Relaxed crystal structures

NiIn3V4O16 (P-1), relaxed in r2SCAN+U:
{"group": "P-1", "cell": {"a": 5.05, "b": 9.546, "c": 6.504, "alpha": 91.33, "beta": 90.15, "gamma": 82.25}, "sites": [["Ni", "1a", 0, 0, 0], ["In", "1e", 0.5, 0.5, 0], ["In", "1b", 0, 0, 0.5], ["In", "1h", 0.5, 0.5, 0.5], ["V", "2i", 0.4665, 0.1715, 0.2345], ["V", "2i", 0.9568, 0.6842, 0.251], ["O", "2i", 0.6707, 0.1109, 0.0393], ["O", "2i", 0.6153, 0.1223, 0.4524], ["O", "2i", 0.122, 0.6236, 0.0405], ["O", "2i", 0.1262, 0.6288, 0.4606], ["O", "2i", 0.4154, 0.3582, 0.2414], ["O", "2i", 0.1571, 0.0994, 0.2251], ["O", "2i", 0.9097, 0.8694, 0.2465], ["O", "2i", 0.649, 0.6136, 0.2539]]}

Cu2AuV3O12 (C2/c), relaxed in r2SCAN+U:
{"group": "C2/c", "cell": {"a": 8.593, "b": 14.571, "c": 8.628, "beta": 90.57}, "sites": [["Au", "4d", 0.25, 0.75, 0], ["Cu", "8f", 0.2493, 0.0779, -0.0017], ["V", "4e", 0, 0.1474, 0.25], ["V", "4e", 0, 0.496, 0.25], ["V", "4e", 0, 0.84, 0.25], ["O", "8f", 0.0657, 0.0804, 0.1011], ["O", "8f", 0.0691, 0.4266, 0.1057], ["O", "8f", 0.0523, 0.7683, 0.1022], ["O", "8f", 0.1515, 0.2175, 0.3036], ["O", "8f", 0.1456, 0.5651, 0.3206], ["O", "8f", 0.1493, 0.908, 0.3144]]}

CuAu2V3O12 (C2/c), relaxed in r2SCAN+U:
{"group": "C2/c", "cell": {"a": 8.751, "b": 14.333, "c": 8.794, "beta": 90.51}, "sites": [["Cu", "4d", 0.25, 0.75, 0], ["Au", "8f", 0.2513, 0.0886, 0.0023], ["V", "4e", 0, 0.1739, 0.25], ["V", "4e", 0, 0.4929, 0.25], ["V", "4e", 0, 0.8165, 0.25], ["O", "8f", 0.058, 0.1007, 0.1075], ["O", "8f", 0.0533, 0.4224, 0.1025], ["O", "8f", 0.071, 0.7488, 0.1059], ["O", "8f", 0.1443, 0.2423, 0.3213], ["O", "8f", 0.149, 0.5635, 0.3025], ["O", "8f", 0.1457, 0.8879, 0.31]]}

NiGa3V4O16 (P-1), relaxed in r2SCAN+U:
{"group": "P-1", "cell": {"a": 4.946, "b": 7.789, "c": 7.775, "alpha": 78.6, "beta": 75.81, "gamma": 102.59}, "sites": [["Ni", "1a", 0, 0, 0], ["Ga", "1g", 0, 0.5, 0.5], ["Ga", "2i", 0.0095, 0.2506, 0.2499], ["V", "2i", 0.6505, 0.303, 0.9487], ["V", "2i", 0.6408, 0.8053, 0.4419], ["O", "2i", 0.7736, 0.1279, 0.9017], ["O", "2i", 0.7601, 0.6328, 0.3948], ["O", "2i", 0.7659, 0.3549, 0.1183], ["O", "2i", 0.7571, 0.8556, 0.6127], ["O", "2i", 0.7889, 0.4971, 0.7516], ["O", "2i", 0.7948, 1.0017, 0.2466], ["O", "2i", 0.269, 0.2397, 0.0192], ["O", "2i", 0.2529, 0.7345, 0.5147]]}

AgVO4 (C2/c), relaxed in r2SCAN:
{"group": "C2/c", "cell": {"a": 8.883, "b": 4.681, "c": 8.894, "beta": 90.38}, "sites": [["Ag", "4c", 0.25, 0.25, 0], ["V", "4e", 0, 0.4826, 0.25], ["O", "8f", 0.0565, 0.2666, 0.1056], ["O", "8f", 0.1456, 0.6976, 0.3064]]}

AgAu2V3O12 (C2/c), relaxed in r2SCAN:
{"group": "C2/c", "cell": {"a": 8.957, "b": 13.753, "c": 8.988, "beta": 90.19}, "sites": [["Ag", "4d", 0.25, 0.75, 0], ["Au", "8f", 0.2499, 0.084, -0.0002], ["V", "4e", 0, 0.1645, 0.25], ["V", "4e", 0, 0.4967, 0.25], ["V", "4e", 0, 0.8285, 0.25], ["O", "8f", 0.061, 0.0907, 0.1084], ["O", "8f", 0.0611, 0.4232, 0.1088], ["O", "8f", 0.0602, 0.7551, 0.1093], ["O", "8f", 0.1415, 0.2378, 0.3103], ["O", "8f", 0.1422, 0.5698, 0.3114], ["O", "8f", 0.1425, 0.9021, 0.311]]}

AgAu3V4O16 (P-1), relaxed in r2SCAN:
{"group": "P-1", "cell": {"a": 5.048, "b": 8.173, "c": 8.998, "alpha": 90.12, "beta": 90.15, "gamma": 84.13}, "sites": [["Ag", "1a", 0, 0, 0], ["Au", "1e", 0.5, 0.5, 0], ["Au", "2i", 0.2498, 0.7508, 0.4996], ["V", "2i", 0.7449, 0.7555, 0.2499], ["V", "2i", 0.2456, 0.2541, 0.2506], ["O", "2i", 0.7248, 0.8961, 0.1094], ["O", "2i", 0.2274, 0.3957, 0.1093], ["O", "2i", 0.5424, 0.835, 0.3906], ["O", "2i", 0.0426, 0.3336, 0.3911], ["O", "2i", 0.0674, 0.7176, 0.3113], ["O", "2i", 0.5672, 0.2158, 0.3123], ["O", "2i", 0.644, 0.5731, 0.1884], ["O", "2i", 0.1453, 0.0724, 0.1896]]}

AgAu2V3O12 (C2/c), relaxed in r2SCAN+U:
{"group": "C2/c", "cell": {"a": 8.95, "b": 13.764, "c": 8.982, "beta": 90.21}, "sites": [["Ag", "4d", 0.25, 0.75, 0], ["Au", "8f", 0.2499, 0.084, -0.0002], ["V", "4e", 0, 0.1644, 0.25], ["V", "4e", 0, 0.4965, 0.25], ["V", "4e", 0, 0.8284, 0.25], ["O", "8f", 0.0606, 0.0907, 0.1079], ["O", "8f", 0.0606, 0.4231, 0.1083], ["O", "8f", 0.0598, 0.7551, 0.1088], ["O", "8f", 0.142, 0.2377, 0.3098], ["O", "8f", 0.1428, 0.5696, 0.3109], ["O", "8f", 0.143, 0.9019, 0.3105]]}

CoVO4 (Cc), relaxed in r2SCAN+U:
{"group": "Cc", "cell": {"a": 5.613, "b": 8.892, "c": 5.249, "beta": 121.27}, "sites": [["Co", "4a", 0, 0.8699, 0], ["V", "4a", 0.5381, 0.8738, 0.0409], ["O", "4a", 0.8457, 0.9785, 0.1982], ["O", "4a", 0.6377, 0.7766, 0.8013], ["O", "4a", 0.3477, 0.9666, 0.1791], ["O", "4a", 0.1588, 0.7752, 0.8073]]}
